Relaxed structures from a DFT study of interstitial N inside the layer in free-standing monolayer MoSi2N4

They can include metastable forms and reference structures, such as a clean host or a free molecule. Learned potentials proposed many of the starting structures, and made any amorphous part.

A slab (Mo36N145Si72, charge -1), relaxed in r2SCAN+rVV10:
253
Lattice="17.3378 0 0 -8.6689 15.015 0 0 0 23" pbc="T T F"
N 15.893 1.014 7.594
Si 7.224 14.276 8.104
N 5.754 13.293 8.178
N 8.694 13.293 8.179
N 1.417 0.802 8.402
N 4.316 0.827 8.408
N 7.224 0.83 8.403
N 10.132 0.827 8.408
N 13.031 0.802 8.401
N 2.874 3.318 8.415
N 5.773 3.328 8.403
N 8.675 3.328 8.403
N 11.574 3.318 8.415
N -1.445 5.814 8.421
N 1.435 5.81 8.417
N 4.328 5.823 8.403
N 7.224 5.827 8.397
N 10.12 5.823 8.403
N 13.013 5.81 8.417
N -2.888 8.325 8.407
N -0.002 8.325 8.407
N 2.884 8.323 8.401
N 5.776 8.326 8.391
N 8.672 8.326 8.391
N 11.564 8.323 8.401
N -4.333 10.833 8.401
N -1.445 10.836 8.402
N 1.444 10.833 8.401
N 4.331 10.826 8.392
N 7.224 10.821 8.359
N 10.117 10.826 8.392
N -5.789 13.334 8.412
N -2.894 13.342 8.402
N 0.004 13.342 8.402
N 2.899 13.334 8.412
N -0.015 3.283 8.456
N 14.463 3.283 8.455
Si -0.141 1.514 8.844
Si 14.589 1.515 8.842
Si 5.791 11.683 8.838
Si 8.657 11.684 8.838
Si 2.847 1.647 8.906
Si 11.601 1.647 8.906
Si 5.768 1.658 8.9
Si 8.68 1.658 8.9
Si -1.445 4.127 8.921
Si 1.412 4.126 8.921
Si 13.036 4.126 8.921
Si 4.319 4.153 8.904
Si 7.224 4.158 8.898
Si 10.129 4.153 8.903
Si -2.885 6.65 8.911
Si -0.005 6.65 8.911
Si 2.878 6.651 8.903
Si 5.775 6.659 8.894
Si 8.674 6.659 8.894
Si 11.57 6.651 8.903
Si -4.332 9.163 8.901
Si -1.445 9.164 8.903
Si 1.442 9.163 8.901
Si 4.331 9.163 8.893
Si 7.224 9.164 8.88
Si 10.117 9.164 8.892
Si -5.783 11.668 8.897
Si -2.891 11.672 8.9
Si 0.001 11.672 8.9
Si 2.893 11.668 8.897
Si -7.264 14.161 8.877
Si -4.348 14.174 8.902
Si -1.445 14.176 8.9
Si 1.458 14.174 8.902
Si 4.375 14.161 8.877
N 15.894 0.008 9.59
N 2.876 1.668 10.643
N 5.776 1.667 10.634
N 8.672 1.667 10.634
N 11.572 1.668 10.642
N 4.33 4.169 10.638
N 7.224 4.168 10.632
N 10.118 4.169 10.638
N -2.889 6.675 10.646
N -0.001 6.675 10.646
N 2.888 6.673 10.638
N 5.779 6.673 10.628
N 8.67 6.673 10.628
N 11.56 6.673 10.638
N -4.334 9.177 10.634
N -1.445 9.177 10.637
N 1.445 9.177 10.634
N 4.334 9.179 10.625
N 7.224 9.185 10.613
N 10.114 9.179 10.625
N -5.781 11.68 10.631
N -2.89 11.679 10.633
N 0 11.679 10.633
N 2.892 11.68 10.631
N 5.788 11.725 10.586
N 8.661 11.725 10.586
N -7.272 14.186 10.629
N -4.337 14.181 10.635
N -1.445 14.18 10.634
N 1.447 14.181 10.635
N 4.382 14.186 10.629
N 0.001 1.683 10.671
N 14.447 1.683 10.67
N -1.445 4.18 10.666
N 1.444 4.178 10.657
N 13.005 4.178 10.657
N 7.224 14.377 10.777
Mo 5.778 0 11.878
Mo 8.671 0 11.878
Mo -1.445 2.521 11.916
Mo 1.441 2.519 11.897
Mo 4.331 2.502 11.881
Mo 7.224 2.502 11.877
Mo 10.117 2.502 11.881
Mo 13.007 2.519 11.897
Mo -2.889 5.016 11.9
Mo 0 5.016 11.9
Mo 2.891 5.011 11.888
Mo 5.78 5.006 11.876
Mo 8.669 5.006 11.876
Mo 11.558 5.011 11.888
Mo -4.336 7.513 11.883
Mo -1.445 7.514 11.888
Mo 1.446 7.513 11.883
Mo 4.338 7.514 11.873
Mo 7.224 7.517 11.866
Mo 10.111 7.514 11.873
Mo -5.782 10.016 11.873
Mo -2.89 10.014 11.879
Mo 0.001 10.014 11.879
Mo 2.893 10.016 11.873
Mo 5.783 10.033 11.851
Mo 8.665 10.033 11.851
Mo -7.232 12.525 11.867
Mo -4.336 12.515 11.876
Mo -1.445 12.514 11.877
Mo 1.447 12.515 11.876
Mo 4.342 12.525 11.867
Mo 7.224 12.558 11.858
Mo -5.784 15.013 11.876
Mo 2.895 15.013 11.876
Mo 0.022 0.051 11.976
Mo 14.427 0.051 11.976
N 2.893 1.666 13.13
N 5.779 1.669 13.123
N 8.669 1.669 13.123
N 11.556 1.666 13.13
N 1.449 4.188 13.144
N 4.338 4.173 13.125
N 7.224 4.173 13.121
N 10.11 4.173 13.125
N 13 4.188 13.143
N -2.892 6.688 13.136
N 0.002 6.688 13.136
N 2.896 6.684 13.125
N 5.783 6.681 13.115
N 8.665 6.681 13.115
N 11.553 6.684 13.125
N -4.338 9.184 13.123
N -1.445 9.185 13.128
N 1.449 9.184 13.123
N 4.345 9.19 13.109
N 7.224 9.196 13.099
N 10.103 9.19 13.109
N -5.784 11.684 13.117
N -2.891 11.682 13.123
N 0.001 11.682 13.123
N 2.894 11.684 13.117
N 5.788 11.698 13.102
N 8.661 11.698 13.102
N -7.196 14.172 13.146
N -4.335 14.181 13.123
N -1.445 14.182 13.122
N 1.445 14.181 13.123
N 4.306 14.172 13.146
N 0.01 1.715 13.181
N 14.439 1.715 13.18
N -1.445 4.195 13.156
N 7.224 14.202 13.176
Si 5.781 6.681 14.847
Si 8.667 6.681 14.847
Si 4.339 9.188 14.84
Si 7.224 9.189 14.833
Si 10.109 9.188 14.84
Si -5.78 11.688 14.849
Si 2.89 11.688 14.849
Si 5.781 11.693 14.838
Si 8.668 11.693 14.838
Si 0.002 1.688 14.904
Si 2.891 1.674 14.86
Si 5.779 1.673 14.854
Si 8.669 1.673 14.854
Si 11.557 1.674 14.86
Si 14.446 1.688 14.904
Si -1.445 4.189 14.885
Si 1.446 4.185 14.873
Si 4.336 4.177 14.856
Si 7.224 4.176 14.852
Si 10.112 4.177 14.856
Si 13.003 4.185 14.873
Si -2.891 6.688 14.867
Si 0.002 6.688 14.867
Si 2.893 6.685 14.856
Si 11.555 6.685 14.856
Si -4.337 9.187 14.854
Si -1.445 9.187 14.859
Si 1.448 9.187 14.854
Si -2.89 11.686 14.854
Si 0.001 11.686 14.854
Si -7.218 14.187 14.874
Si -4.334 14.186 14.856
Si -1.445 14.186 14.853
Si 1.444 14.186 14.856
Si 4.329 14.187 14.874
Si 7.224 14.195 14.895
N 5.783 8.352 15.341
N 8.665 8.352 15.341
N 4.339 10.854 15.342
N 7.224 10.855 15.337
N 10.109 10.854 15.342
N 1.451 0.841 15.383
N 4.337 0.838 15.36
N 7.224 0.839 15.357
N 10.111 0.838 15.36
N 12.997 0.841 15.382
N 15.893 0.85 15.406
N 2.893 3.344 15.365
N 5.781 3.341 15.357
N 8.667 3.341 15.357
N 11.555 3.344 15.365
N 0.003 3.361 15.401
N 14.446 3.361 15.401
N 4.339 5.848 15.355
N 7.224 5.846 15.351
N 10.11 5.848 15.355
N -1.445 5.862 15.379
N 1.45 5.857 15.37
N 12.998 5.857 15.37
N -2.892 8.358 15.364
N 0.003 8.358 15.364
N 2.897 8.355 15.352
N 11.552 8.355 15.352
N -4.336 10.854 15.355
N -1.445 10.855 15.359
N 1.447 10.854 15.355
N -5.772 13.349 15.371
N 2.882 13.349 15.37
N -2.888 13.353 15.357
N -0.002 13.353 15.357
N 5.774 13.351 15.375
N 8.674 13.351 15.375

A slab (Mo36N145Si72, charge -1), relaxed in HSE06:
253
Lattice="17.2989 0 0 -8.6494 14.9813 0 0 0 23" pbc="T T F"
N 15.856 1.009 7.608
Si 7.207 14.246 8.113
N 5.741 13.262 8.186
N 8.675 13.262 8.185
N 1.412 0.799 8.413
N 4.306 0.825 8.419
N 7.208 0.827 8.413
N 10.109 0.825 8.418
N 13.002 0.799 8.412
N 2.867 3.309 8.425
N 5.76 3.319 8.413
N 8.655 3.319 8.413
N 11.548 3.31 8.425
N -1.442 5.798 8.432
N 1.431 5.794 8.428
N 4.318 5.809 8.413
N 7.208 5.813 8.407
N 10.098 5.809 8.412
N 12.984 5.795 8.427
N -2.881 8.305 8.417
N -0.002 8.304 8.417
N 2.877 8.303 8.411
N 5.763 8.307 8.4
N 8.653 8.307 8.4
N 11.538 8.303 8.411
N -4.324 10.808 8.411
N -1.442 10.81 8.412
N 1.44 10.807 8.411
N 4.321 10.801 8.401
N 7.208 10.796 8.368
N 10.095 10.801 8.401
N -5.776 13.303 8.423
N -2.888 13.312 8.413
N 0.004 13.312 8.413
N 2.893 13.304 8.423
N -0.016 3.269 8.47
N 14.431 3.271 8.468
Si 5.778 11.657 8.847
Si 8.638 11.657 8.847
Si -0.145 1.503 8.858
Si 14.558 1.506 8.854
Si 2.839 1.642 8.918
Si 11.576 1.642 8.918
Si 5.754 1.654 8.911
Si 8.661 1.654 8.911
Si -1.442 4.114 8.933
Si 1.407 4.113 8.933
Si 4.308 4.142 8.915
Si 7.208 4.148 8.909
Si 10.107 4.142 8.915
Si 13.008 4.114 8.932
Si -2.878 6.633 8.922
Si -0.005 6.633 8.922
Si 2.871 6.634 8.914
Si 5.761 6.643 8.905
Si 8.654 6.643 8.905
Si 11.545 6.635 8.914
Si -4.322 9.141 8.912
Si -1.442 9.142 8.915
Si 1.439 9.141 8.912
Si 4.321 9.142 8.903
Si 7.208 9.143 8.89
Si 10.095 9.142 8.903
Si -5.77 11.64 8.908
Si -2.885 11.645 8.911
Si 0.001 11.645 8.911
Si 2.887 11.64 8.908
Si -7.25 14.128 8.888
Si -4.339 14.142 8.914
Si -1.442 14.143 8.911
Si 1.455 14.142 8.913
Si 4.366 14.128 8.888
N 15.861 0.009 9.599
N 5.763 1.662 10.646
N 8.653 1.662 10.645
N 4.32 4.159 10.649
N 7.208 4.159 10.643
N 10.095 4.159 10.649
N 2.882 6.658 10.649
N 5.766 6.658 10.639
N 8.65 6.658 10.639
N 11.534 6.658 10.649
N -4.324 9.155 10.645
N -1.442 9.155 10.649
N 1.441 9.155 10.645
N 4.324 9.158 10.636
N 7.208 9.165 10.623
N 10.091 9.158 10.636
N -5.768 11.653 10.642
N -2.883 11.652 10.644
N 0 11.652 10.644
N 2.885 11.653 10.642
N 5.774 11.698 10.596
N 8.642 11.698 10.596
N -4.327 14.148 10.646
N -1.442 14.148 10.645
N 1.444 14.148 10.646
N -7.255 14.155 10.641
N 4.372 14.155 10.641
N 0.001 1.678 10.684
N 2.869 1.664 10.654
N 11.547 1.664 10.654
N 14.416 1.678 10.682
N -1.442 4.169 10.678
N 1.44 4.167 10.669
N 12.976 4.167 10.668
N -2.882 6.66 10.658
N -0.001 6.66 10.658
N 7.21 14.352 10.783
Mo 5.771 10.011 11.847
Mo 8.645 10.011 11.847
Mo 5.765 0 11.876
Mo 8.651 0 11.876
Mo -1.441 2.515 11.915
Mo 1.438 2.513 11.896
Mo 4.321 2.496 11.879
Mo 7.208 2.496 11.875
Mo 10.095 2.496 11.879
Mo 12.979 2.513 11.895
Mo -2.883 5.004 11.899
Mo 0 5.004 11.899
Mo 2.884 4.999 11.886
Mo 5.767 4.995 11.873
Mo 8.649 4.995 11.873
Mo 11.532 4.999 11.886
Mo -4.326 7.496 11.881
Mo -1.442 7.497 11.886
Mo 1.443 7.496 11.881
Mo 4.328 7.497 11.87
Mo 7.208 7.5 11.863
Mo 10.088 7.497 11.87
Mo -5.769 9.993 11.871
Mo -2.884 9.991 11.877
Mo 0.001 9.991 11.877
Mo 2.886 9.993 11.871
Mo -7.216 12.496 11.864
Mo -4.326 12.487 11.874
Mo -1.441 12.485 11.875
Mo 1.443 12.487 11.874
Mo 4.333 12.497 11.864
Mo 7.208 12.532 11.853
Mo -5.771 14.979 11.874
Mo 2.888 14.979 11.874
Mo 0.021 0.052 11.975
Mo 14.396 0.052 11.973
N 2.887 1.662 13.115
N 5.766 1.665 13.107
N 8.65 1.665 13.107
N 11.53 1.662 13.114
N -1.442 4.185 13.141
N 1.445 4.178 13.129
N 4.329 4.163 13.11
N 7.208 4.163 13.105
N 10.087 4.163 13.11
N 12.97 4.178 13.128
N -2.885 6.673 13.121
N 0.002 6.673 13.121
N 2.889 6.669 13.11
N 5.77 6.666 13.099
N 8.646 6.666 13.099
N 11.526 6.669 13.11
N -4.329 9.163 13.107
N -1.442 9.164 13.112
N 1.446 9.163 13.107
N 4.336 9.169 13.092
N 7.208 9.175 13.082
N 10.08 9.169 13.092
N -5.771 11.658 13.101
N -2.884 11.655 13.107
N 0.001 11.655 13.107
N 2.888 11.658 13.1
N 5.776 11.673 13.084
N 8.64 11.673 13.084
N -7.179 14.14 13.131
N -4.325 14.149 13.108
N -1.441 14.15 13.106
N 1.442 14.149 13.107
N 4.296 14.14 13.13
N 0.01 1.712 13.167
N 14.406 1.711 13.166
N 7.208 14.172 13.16
Si 2.885 1.67 14.845
Si 5.767 1.669 14.839
Si 8.649 1.669 14.838
Si 11.531 1.67 14.845
Si 4.326 4.167 14.841
Si 7.208 4.166 14.836
Si 10.09 4.167 14.84
Si 2.887 6.669 14.84
Si 5.768 6.666 14.83
Si 8.647 6.666 14.83
Si 11.529 6.669 14.84
Si -4.328 9.166 14.838
Si -1.441 9.166 14.843
Si 1.445 9.166 14.838
Si 4.329 9.167 14.824
Si 7.208 9.168 14.816
Si 10.086 9.167 14.824
Si -5.767 11.661 14.832
Si -2.884 11.659 14.838
Si 0.001 11.659 14.838
Si 2.884 11.661 14.832
Si 5.768 11.667 14.82
Si 8.648 11.667 14.82
Si -4.324 14.153 14.84
Si -1.441 14.154 14.838
Si 1.441 14.153 14.84
Si 0.003 1.684 14.89
Si 14.413 1.684 14.889
Si -1.442 4.18 14.87
Si 1.443 4.175 14.858
Si 12.973 4.175 14.857
Si -2.885 6.673 14.851
Si 0.002 6.673 14.852
Si -7.202 14.155 14.858
Si 4.319 14.155 14.858
Si 7.208 14.163 14.879
N 4.328 0.836 15.346
N 7.208 0.837 15.342
N 10.088 0.836 15.346
N 5.768 3.334 15.343
N 8.648 3.334 15.343
N 4.329 5.835 15.34
N 7.208 5.832 15.336
N 10.087 5.834 15.34
N -2.886 8.339 15.349
N 0.003 8.339 15.349
N 2.89 8.336 15.337
N 5.77 8.333 15.326
N 8.645 8.333 15.326
N 11.526 8.336 15.336
N -4.327 10.829 15.34
N -1.441 10.83 15.345
N 1.444 10.829 15.34
N 4.33 10.83 15.326
N 7.208 10.831 15.32
N 10.086 10.83 15.326
N -2.881 13.322 15.343
N -0.001 13.323 15.342
N 1.448 0.838 15.369
N 12.968 0.838 15.368
N 15.857 0.848 15.392
N 2.887 3.336 15.351
N 11.529 3.336 15.351
N 0.003 3.353 15.388
N 14.413 3.353 15.387
N -1.442 5.849 15.365
N 1.447 5.843 15.355
N 12.969 5.843 15.355
N -5.759 13.319 15.356
N 2.876 13.319 15.356
N 5.761 13.32 15.36
N 8.655 13.32 15.36

A slab (Mo36N145Si72, charge -2, net moment 1 μB), relaxed in r2SCAN+rVV10:
253
Lattice="17.3378 0 0 -8.6689 15.015 0 0 0 23" pbc="T T F"
N 15.893 1.174 7.593
Si 7.224 14.283 7.865
N 5.701 13.27 8.216
N 8.747 13.269 8.216
N 1.412 0.803 8.411
N 4.318 0.83 8.422
N 7.224 0.832 8.419
N 10.13 0.83 8.422
N 13.036 0.803 8.411
N 2.878 3.322 8.428
N 5.775 3.329 8.419
N 8.673 3.329 8.419
N 11.57 3.322 8.428
N -1.445 5.826 8.43
N 1.441 5.821 8.43
N 4.33 5.825 8.42
N 7.224 5.827 8.415
N 10.118 5.825 8.42
N 13.007 5.821 8.43
N -2.888 8.329 8.419
N -0.002 8.329 8.419
N 2.883 8.322 8.417
N 5.777 8.325 8.41
N 8.671 8.325 8.41
N 11.565 8.322 8.417
N -4.33 10.833 8.413
N -1.445 10.837 8.415
N 1.441 10.833 8.413
N 4.322 10.811 8.406
N 7.224 10.825 8.382
N 10.127 10.811 8.407
N -5.77 13.335 8.423
N -2.889 13.343 8.416
N -0.001 13.343 8.416
N 2.88 13.335 8.423
N -0.001 3.314 8.467
N 14.449 3.315 8.467
Si -0.17 1.52 8.828
Si 14.618 1.521 8.827
Si 5.78 11.695 8.849
Si 8.668 11.695 8.849
Si 2.835 1.645 8.914
Si 11.613 1.645 8.913
Si 5.766 1.659 8.918
Si 8.682 1.659 8.918
Si -1.445 4.129 8.921
Si 1.416 4.136 8.934
Si 13.032 4.136 8.934
Si 4.319 4.153 8.922
Si 7.224 4.159 8.919
Si 10.129 4.153 8.922
Si -2.885 6.653 8.923
Si -0.004 6.653 8.924
Si 2.88 6.655 8.923
Si 5.776 6.661 8.916
Si 8.672 6.661 8.916
Si 11.569 6.655 8.923
Si -4.332 9.165 8.916
Si -1.445 9.166 8.918
Si 1.443 9.165 8.916
Si 4.33 9.163 8.911
Si 7.224 9.174 8.899
Si 10.118 9.163 8.911
Si -5.786 11.671 8.906
Si -2.891 11.674 8.915
Si 0.002 11.674 8.915
Si 2.896 11.671 8.906
Si -7.268 14.15 8.883
Si -4.345 14.176 8.917
Si -1.445 14.177 8.918
Si 1.455 14.176 8.916
Si 4.378 14.151 8.882
N 7.225 14.998 9.468
N 5.779 6.671 10.649
N 8.669 6.671 10.649
N 4.334 9.173 10.645
N 7.224 9.18 10.633
N 10.114 9.173 10.645
N -5.779 11.677 10.644
N -2.889 11.678 10.649
N -0.001 11.678 10.648
N 2.889 11.677 10.644
N 5.781 11.706 10.604
N 8.667 11.706 10.604
N -7.253 14.185 10.639
N 4.363 14.185 10.639
N -0.005 1.682 10.663
N 2.878 1.668 10.653
N 5.777 1.667 10.652
N 8.671 1.667 10.652
N 11.57 1.668 10.652
N 14.454 1.682 10.662
N -1.445 4.185 10.672
N 1.45 4.182 10.671
N 4.332 4.169 10.656
N 7.224 4.168 10.652
N 10.116 4.169 10.656
N 12.999 4.182 10.671
N -2.89 6.677 10.66
N 0 6.677 10.66
N 2.891 6.673 10.657
N 11.558 6.673 10.657
N -4.334 9.176 10.65
N -1.445 9.177 10.652
N 1.445 9.176 10.65
N -4.332 14.182 10.651
N -1.445 14.181 10.651
N 1.442 14.182 10.651
N 7.225 14.37 10.694
Mo 7.224 12.553 11.848
Mo 0.012 0.043 11.945
Mo 5.778 0 11.896
Mo 8.67 0 11.895
Mo 11.564 -0.002 11.888
Mo 14.436 0.043 11.945
Mo -1.445 2.518 11.913
Mo 1.437 2.514 11.901
Mo 4.33 2.501 11.896
Mo 7.224 2.501 11.896
Mo 10.119 2.501 11.896
Mo 13.011 2.514 11.9
Mo -2.89 5.014 11.911
Mo 0 5.014 11.911
Mo 2.891 5.009 11.906
Mo 5.78 5.005 11.896
Mo 8.669 5.005 11.896
Mo 11.557 5.009 11.906
Mo -4.336 7.512 11.9
Mo -1.445 7.513 11.902
Mo 1.446 7.512 11.9
Mo 4.338 7.512 11.894
Mo 7.224 7.514 11.887
Mo 10.111 7.512 11.894
Mo -5.782 10.015 11.889
Mo -2.89 10.013 11.895
Mo 0.001 10.013 11.895
Mo 2.893 10.015 11.889
Mo 5.784 10.029 11.87
Mo 8.665 10.029 11.87
Mo -7.231 12.522 11.877
Mo -4.336 12.515 11.89
Mo -1.445 12.513 11.894
Mo 1.447 12.515 11.89
Mo 4.342 12.523 11.876
Mo -5.785 15.013 11.888
N 2.889 1.666 13.141
N 5.778 1.668 13.141
N 8.67 1.668 13.141
N 11.56 1.666 13.141
N 4.337 4.171 13.145
N 7.224 4.171 13.142
N 10.111 4.171 13.144
N 2.894 6.682 13.145
N 5.783 6.679 13.137
N 8.666 6.679 13.137
N 11.554 6.682 13.145
N -4.337 9.183 13.14
N -1.445 9.183 13.143
N 1.448 9.183 13.14
N 4.343 9.188 13.128
N 7.224 9.192 13.121
N 10.105 9.188 13.128
N -5.784 11.683 13.131
N -2.891 11.681 13.139
N 0.001 11.681 13.139
N 2.894 11.684 13.13
N 5.79 11.699 13.11
N 8.658 11.699 13.11
N -7.205 14.175 13.145
N -4.336 14.18 13.138
N -1.445 14.181 13.14
N 1.446 14.181 13.138
N 4.316 14.175 13.145
N 0.004 1.703 13.172
N 14.444 1.703 13.172
N -1.445 4.19 13.162
N 1.447 4.182 13.155
N 13.002 4.182 13.154
N -2.891 6.686 13.151
N 0.001 6.686 13.151
N 7.224 14.199 13.151
Si 7.224 9.187 14.849
Si 5.782 11.692 14.84
Si 8.666 11.692 14.841
Si 0.001 1.682 14.892
Si 2.888 1.672 14.868
Si 5.779 1.671 14.869
Si 8.67 1.671 14.869
Si 11.56 1.672 14.867
Si 14.448 1.682 14.892
Si -1.445 4.183 14.887
Si 1.444 4.18 14.88
Si 4.335 4.175 14.872
Si 7.224 4.174 14.87
Si 10.114 4.175 14.872
Si 13.004 4.18 14.88
Si -2.89 6.684 14.878
Si 0.001 6.684 14.878
Si 2.892 6.682 14.872
Si 5.781 6.68 14.865
Si 8.667 6.68 14.865
Si 11.556 6.682 14.872
Si -4.337 9.185 14.868
Si -1.445 9.185 14.872
Si 1.448 9.185 14.868
Si 4.339 9.187 14.856
Si 10.109 9.187 14.856
Si -5.782 11.687 14.858
Si -2.891 11.685 14.867
Si 0.001 11.685 14.867
Si 2.892 11.687 14.858
Si -7.222 14.187 14.869
Si -4.336 14.185 14.866
Si -1.445 14.185 14.868
Si 1.446 14.185 14.866
Si 4.332 14.187 14.868
Si 7.224 14.192 14.871
N 1.448 0.839 15.39
N 4.335 0.837 15.379
N 7.224 0.838 15.378
N 10.113 0.838 15.379
N 13.001 0.839 15.389
N 15.893 0.844 15.399
N 2.891 3.341 15.384
N 5.78 3.34 15.381
N 8.668 3.34 15.381
N 11.557 3.341 15.384
N 0.001 3.353 15.407
N 14.447 3.353 15.407
N 4.338 5.846 15.379
N 7.224 5.844 15.377
N 10.111 5.846 15.379
N -1.445 5.856 15.394
N 1.448 5.852 15.388
N 13 5.852 15.388
N -2.892 8.355 15.384
N 0.002 8.355 15.384
N 2.896 8.353 15.375
N 5.783 8.351 15.366
N 8.666 8.351 15.366
N 11.553 8.353 15.375
N -4.338 10.853 15.375
N -1.445 10.853 15.379
N 1.448 10.853 15.375
N 4.341 10.855 15.359
N 7.224 10.855 15.354
N 10.107 10.855 15.36
N -5.776 13.35 15.383
N 2.887 13.35 15.382
N -2.889 13.352 15.378
N 0 13.352 15.378
N 5.778 13.352 15.375
N 8.67 13.352 15.375
